Relaxed structures: I4/mmm Ca4Sb2O(001) on P3221 SiO2(10-11)

3 cells of Ca4Sb2O(001) on 2 of SiO2(10-11), with [010] along [1-210]; the film is strained by +4.2% and −2.5% in the plane and −0.1% along its normal. The learned potential PET-MAD placed the film on the substrate, for up to three pairs of terminations. DFT then relaxed up to 6 Å on each side of the interface, with the rest of the substrate held and the rest of the film rigid, and the same atoms of each slab alone.

The interface (36 Ca, 81 O, 18 Sb and 36 Si atoms), relaxed in r2SCAN+rVV10:
171
Lattice="4.874 0 0 0 13.6808 0 0 0 56" pbc="T T F"
O 3.217 0.142 7.021
O 0.78 6.982 7.021
O 3.18 5.485 7.167
O 0.743 12.325 7.167
Si 2.142 6.693 7.631
Si 4.579 13.533 7.631
O 1.702 3.316 7.753
O 4.139 10.157 7.753
Si 2.88 4.304 8.21
Si 0.443 11.144 8.21
O 0.51 1.047 8.365
O 2.947 7.887 8.365
Si 0.67 2.579 8.758
O 4.133 3.442 8.775
Si 3.107 9.419 8.758
O 1.696 10.282 8.775
O 1.983 5.482 9.209
O 4.42 12.323 9.209
O 1.455 2.608 10.207
O 3.892 9.449 10.207
O 3.413 0.697 10.578
Si 1.172 5.924 10.6
O 0.976 7.538 10.578
Si 3.609 12.764 10.6
O 4.59 5.261 10.801
O 2.153 12.101 10.801
Si 2.519 1.904 11.217
Si 0.082 8.745 11.217
O 3.544 3.045 11.796
O 2.13 5.372 11.775
O 1.107 9.886 11.796
O 4.567 12.213 11.775
Si 3.569 4.657 11.923
Si 1.132 11.497 11.923
O 1.675 1.264 12.433
O 4.112 8.105 12.433
O 4.112 5.041 13.391
O 1.675 11.881 13.391
Si 1.132 1.648 13.901
Si 3.569 8.488 13.901
O 1.107 3.26 14.028
O 3.544 10.1 14.028
O 4.529 1.033 14.096
O 2.092 7.874 14.096
Si 0.173 4.455 14.573
Si 2.61 11.295 14.573
O 2.092 1.036 15.05
O 4.529 7.876 15.05
O 1.107 5.65 15.118
O 3.544 12.49 15.118
Si 3.569 0.421 15.245
Si 1.132 7.262 15.245
O 4.112 3.869 15.755
O 1.675 10.709 15.755
O 4.112 0.805 16.713
O 1.675 7.645 16.713
Si 3.569 4.253 17.223
Si 1.132 11.093 17.223
O 3.544 5.864 17.349
O 1.107 12.705 17.349
O 2.092 3.638 17.418
O 4.529 10.478 17.418
Si 0.173 0.219 17.895
Si 2.61 7.059 17.895
O 1.107 1.414 18.439
O 4.529 3.641 18.371
O 3.544 8.255 18.439
O 2.092 10.481 18.371
Si 1.132 3.026 18.566
Si 3.569 9.866 18.566
O 1.675 6.474 19.076
O 4.112 13.314 19.076
O 1.675 3.41 20.034
O 4.112 10.25 20.034
O 1.977 13.023 20.514
Si 3.458 13.67 20.505
Si 1.201 6.83 20.573
O 1.145 8.452 20.602
O 3.356 1.567 20.841
O 4.645 6.135 20.829
Si 0.225 9.639 21.165
Si 2.462 2.831 21.319
O 4.425 12.995 21.613
O 2.214 6.317 21.723
O 1.131 10.848 21.727
Si 1.066 12.466 21.728
O 3.452 3.986 21.876
Si 3.639 5.597 21.981
O 4.279 8.99 22.404
O 1.383 2.411 22.479
O 1.723 13.002 23.094
O 4.213 5.982 23.438
O 3.583 11.133 23.739
Si 3.813 9.546 23.833
Si 1.385 2.765 24.072
O 1.277 4.376 24.206
O 2.489 8.741 24.233
Si 2.625 12.355 24.261
O 2.806 2.273 24.62
O 3.815 13.438 24.625
Si 0.253 5.549 24.712
O 0.062 9.395 25.023
O 0.321 1.994 25.074
O 0.965 6.946 25.272
Si 3.75 1.2 25.374
Si 1.415 8.513 25.418
O 1.807 11.882 25.513
O 4.353 5.045 25.99
Ca 4.757 11.578 26.419
Ca 4.829 3.267 27.24
Ca 4.676 6.725 27.546
Sb 3.047 0.581 27.753
Sb 2.193 9.232 27.757
Sb 2.281 4.874 28.312
Ca 0.022 0.347 30.242
Ca 4.835 9.438 30.2
Ca 2.432 11.739 30.215
Ca 2.435 2.606 30.317
Ca 2.357 7.129 30.327
Ca 4.815 4.851 30.437
O 4.775 7.181 30.397
O 4.858 11.715 30.462
O 0.005 2.572 30.595
Sb 2.405 0.316 32.485
Sb 2.405 4.876 32.485
Sb 2.405 9.436 32.485
Ca 4.842 2.596 32.906
Ca 4.842 7.156 32.906
Ca 4.842 11.716 32.906
Ca 2.405 0.316 35.657
Ca 2.405 4.876 35.657
Ca 2.405 9.436 35.657
Sb 4.842 2.596 36.078
Sb 4.842 7.156 36.078
Sb 4.842 11.716 36.078
O 2.405 0.316 38.339
Ca 4.842 0.316 38.339
Ca 2.405 2.596 38.339
O 2.405 4.876 38.339
Ca 4.842 4.876 38.339
Ca 2.405 7.156 38.339
O 2.405 9.436 38.339
Ca 4.842 9.436 38.339
Ca 2.405 11.716 38.339
Sb 4.842 2.596 40.6
Sb 4.842 7.156 40.6
Sb 4.842 11.716 40.6
Ca 2.405 0.316 41.021
Ca 2.405 4.876 41.021
Ca 2.405 9.436 41.021
Ca 4.842 2.596 43.771
Ca 4.842 7.156 43.771
Ca 4.842 11.716 43.771
Sb 2.405 0.316 44.193
Sb 2.405 4.876 44.193
Sb 2.405 9.436 44.193
Ca 4.844 0.314 46.448
Ca 4.844 4.874 46.448
Ca 4.844 9.435 46.448
Ca 2.408 2.594 46.469
O 4.841 2.594 46.523
Ca 2.408 7.154 46.469
O 4.841 7.154 46.523
Ca 2.408 11.714 46.469
O 4.841 11.714 46.523
Sb 2.401 0.316 48.742
Sb 2.401 4.876 48.742
Sb 2.401 9.436 48.742
Ca 4.841 2.595 48.977
Ca 4.841 7.155 48.977
Ca 4.841 11.716 48.977

The strained slab of I4/mmm Ca4Sb2O(001) alone (36 Ca, 9 O and 18 Sb atoms), relaxed in r2SCAN+rVV10:
63
Lattice="4.874 0 0 0 13.6808 0 0 0 34.56" pbc="T T F"
Ca 4.831 2.599 6.639
Ca 4.836 7.166 6.637
Ca 4.836 11.723 6.642
Sb 2.395 0.322 6.873
Sb 2.396 4.882 6.873
Sb 2.395 9.446 6.873
O 4.835 2.601 9.095
Ca 2.4 7.162 9.146
O 4.837 7.164 9.085
Ca 2.4 11.723 9.148
O 4.836 11.723 9.093
Ca 4.837 0.322 9.173
Ca 2.399 2.603 9.15
Ca 4.836 4.882 9.166
Ca 4.837 9.442 9.171
Sb 2.399 0.324 11.431
Sb 2.399 4.884 11.431
Sb 2.399 9.444 11.431
Ca 4.836 2.604 11.853
Ca 4.836 7.164 11.853
Ca 4.836 11.724 11.853
Ca 2.399 0.324 14.603
Ca 2.399 4.884 14.603
Ca 2.399 9.444 14.603
Sb 4.836 2.604 15.024
Sb 4.836 7.164 15.024
Sb 4.836 11.724 15.024
O 2.399 0.324 17.285
Ca 4.836 0.324 17.285
Ca 2.399 2.604 17.285
O 2.399 4.884 17.285
Ca 4.836 4.884 17.285
Ca 2.399 7.164 17.285
O 2.399 9.444 17.285
Ca 4.836 9.444 17.285
Ca 2.399 11.724 17.285
Sb 4.836 2.604 19.546
Sb 4.836 7.164 19.546
Sb 4.836 11.724 19.546
Ca 2.399 0.324 19.967
Ca 2.399 4.884 19.967
Ca 2.399 9.444 19.967
Ca 4.836 2.604 22.718
Ca 4.836 7.164 22.718
Ca 4.836 11.724 22.718
Sb 2.399 0.324 23.139
Sb 2.399 4.884 23.139
Sb 2.399 9.444 23.139
Ca 4.838 0.322 25.394
Ca 2.402 2.602 25.415
Ca 4.838 4.882 25.394
Ca 2.402 7.162 25.415
Ca 4.838 9.442 25.394
Ca 2.402 11.722 25.415
O 4.835 2.602 25.47
O 4.835 7.162 25.47
O 4.835 11.722 25.47
Sb 2.395 0.323 27.688
Sb 2.395 4.884 27.688
Sb 2.395 9.444 27.688
Ca 4.835 2.603 27.923
Ca 4.835 7.163 27.923
Ca 4.835 11.723 27.923

The interface (36 Ca, 81 O, 18 Sb and 36 Si atoms), relaxed in r2SCAN+rVV10:
171
Lattice="4.874 0 0 0 13.6808 0 0 0 57.6" pbc="T T F"
O 4.256 2.595 7.197
O 1.819 9.435 7.197
Si 3.633 3.105 8.49
Si 1.196 9.945 8.49
O 3.651 4.836 8.689
O 1.214 11.677 8.689
O 2.072 2.795 8.878
O 4.509 9.635 8.878
O 1.151 0.482 9.748
Si 3.029 5.871 9.652
O 3.588 7.322 9.748
Si 0.592 12.712 9.652
Si 1.095 2.146 9.939
O 4.458 2.668 9.886
Si 3.532 8.986 9.939
O 2.021 9.509 9.886
O 1.733 5.514 10.495
O 4.17 12.354 10.495
O 1.631 2.411 11.447
O 4.068 9.251 11.447
Si 1.123 5.906 11.969
Si 3.56 12.747 11.969
O 3.544 0.659 12.072
O 4.487 5.304 12.064
O 1.107 7.499 12.072
O 2.05 12.145 12.064
Si 2.595 1.862 12.598
Si 0.158 8.702 12.598
O 3.544 3.045 13.143
O 2.075 5.252 13.084
O 1.107 9.886 13.143
O 4.512 12.092 13.084
Si 3.569 4.657 13.27
Si 1.132 11.497 13.27
O 1.675 1.264 13.78
O 4.112 8.105 13.78
O 4.112 5.041 14.738
O 1.675 11.881 14.738
Si 1.132 1.648 15.248
Si 3.569 8.488 15.248
O 4.529 1.033 15.443
O 1.107 3.26 15.375
O 2.092 7.874 15.443
O 3.544 10.1 15.375
Si 0.173 4.455 15.92
Si 2.61 11.295 15.92
O 2.092 1.036 16.396
O 4.529 7.876 16.396
O 1.107 5.65 16.465
O 3.544 12.49 16.465
Si 3.569 0.421 16.591
Si 1.132 7.262 16.591
O 4.112 3.869 17.101
O 1.675 10.709 17.101
O 4.112 0.805 18.06
O 1.675 7.645 18.06
Si 3.569 4.253 18.57
Si 1.132 11.093 18.57
O 3.544 5.864 18.696
O 1.107 12.705 18.696
O 2.092 3.638 18.765
O 4.529 10.478 18.765
Si 0.173 0.219 19.241
Si 2.61 7.059 19.241
O 4.529 3.641 19.718
O 2.092 10.481 19.718
O 1.107 1.414 19.786
O 3.544 8.255 19.786
Si 1.132 3.026 19.913
Si 3.569 9.866 19.913
O 1.675 6.474 20.423
O 4.112 13.314 20.423
O 1.675 3.41 21.381
O 4.112 10.25 21.381
Si 3.494 13.634 21.88
Si 1.302 6.854 21.963
O 1.18 8.464 21.969
O 2.017 13 22.005
O 3.436 1.565 22.075
O 4.789 6.164 22.38
Si 0.181 9.608 22.52
Si 2.603 2.838 22.579
O 4.463 13.018 22.998
O 3.619 3.977 23.086
O 2.339 6.308 23.079
O 1.056 10.806 23.131
Si 1.073 12.425 23.207
Si 3.72 5.555 23.412
O 4.019 8.91 23.532
O 1.663 2.437 23.841
O 1.624 12.884 24.631
O 1.831 8.646 24.925
Si 3.315 9.327 24.92
O 4.07 5.689 25.009
O 3.329 10.919 25.105
Si 1.157 2.628 25.338
O 4.518 2.104 25.47
O 1.169 4.168 25.86
Si 2.482 12.162 25.87
O 4.241 8.602 26.044
O 3.682 13.347 26.011
Si 0.936 8.301 26.232
Si 0.124 5.346 26.313
O 2.1 1.82 26.429
Si 3.646 1.179 26.468
O 1.04 6.673 26.608
O 1.587 8.989 27.496
O 4.126 1.42 28.018
Ca 1.586 10.993 28.398
Ca 1.49 2.15 28.723
Sb 4.135 4.804 28.846
Ca 1.733 7.279 28.902
Sb 4.082 13.187 29.262
Sb 4.062 9.346 29.724
O 1.636 2.304 31.139
Ca 4.059 2.216 31.435
Ca 1.631 4.635 31.399
Ca 1.637 13.623 31.538
O 1.667 6.867 31.638
Ca 4.095 6.964 31.637
Ca 1.639 9.233 31.75
Ca 4.073 11.426 31.906
O 1.636 11.481 32.093
Sb 4.08 0.052 33.921
Sb 4.08 4.612 33.921
Sb 4.08 9.172 33.921
Ca 1.643 2.332 34.342
Ca 1.643 6.892 34.342
Ca 1.643 11.452 34.342
Ca 4.08 0.052 37.092
Ca 4.08 4.612 37.092
Ca 4.08 9.172 37.092
Sb 1.643 2.332 37.514
Sb 1.643 6.892 37.514
Sb 1.643 11.452 37.514
Ca 1.643 0.052 39.775
O 4.08 0.052 39.775
Ca 4.08 2.332 39.775
Ca 1.643 4.612 39.775
O 4.08 4.612 39.775
Ca 4.08 6.892 39.775
Ca 1.643 9.172 39.775
O 4.08 9.172 39.775
Ca 4.08 11.452 39.775
Sb 1.643 2.332 42.035
Sb 1.643 6.892 42.035
Sb 1.643 11.452 42.035
Ca 4.08 0.052 42.457
Ca 4.08 4.612 42.457
Ca 4.08 9.172 42.457
Ca 1.643 2.332 45.207
Ca 1.643 6.892 45.207
Ca 1.643 11.452 45.207
Sb 4.08 0.052 45.628
Sb 4.08 4.612 45.628
Sb 4.08 9.172 45.628
Ca 1.645 0.05 47.884
Ca 4.082 2.33 47.905
Ca 1.645 4.61 47.884
Ca 4.082 6.89 47.905
Ca 1.645 9.17 47.884
Ca 4.082 11.45 47.905
O 1.641 2.33 47.959
O 1.641 6.89 47.959
O 1.641 11.45 47.959
Sb 4.075 0.051 50.178
Sb 4.075 4.612 50.178
Sb 4.075 9.172 50.178
Ca 1.642 2.331 50.412
Ca 1.642 6.891 50.412
Ca 1.642 11.451 50.412
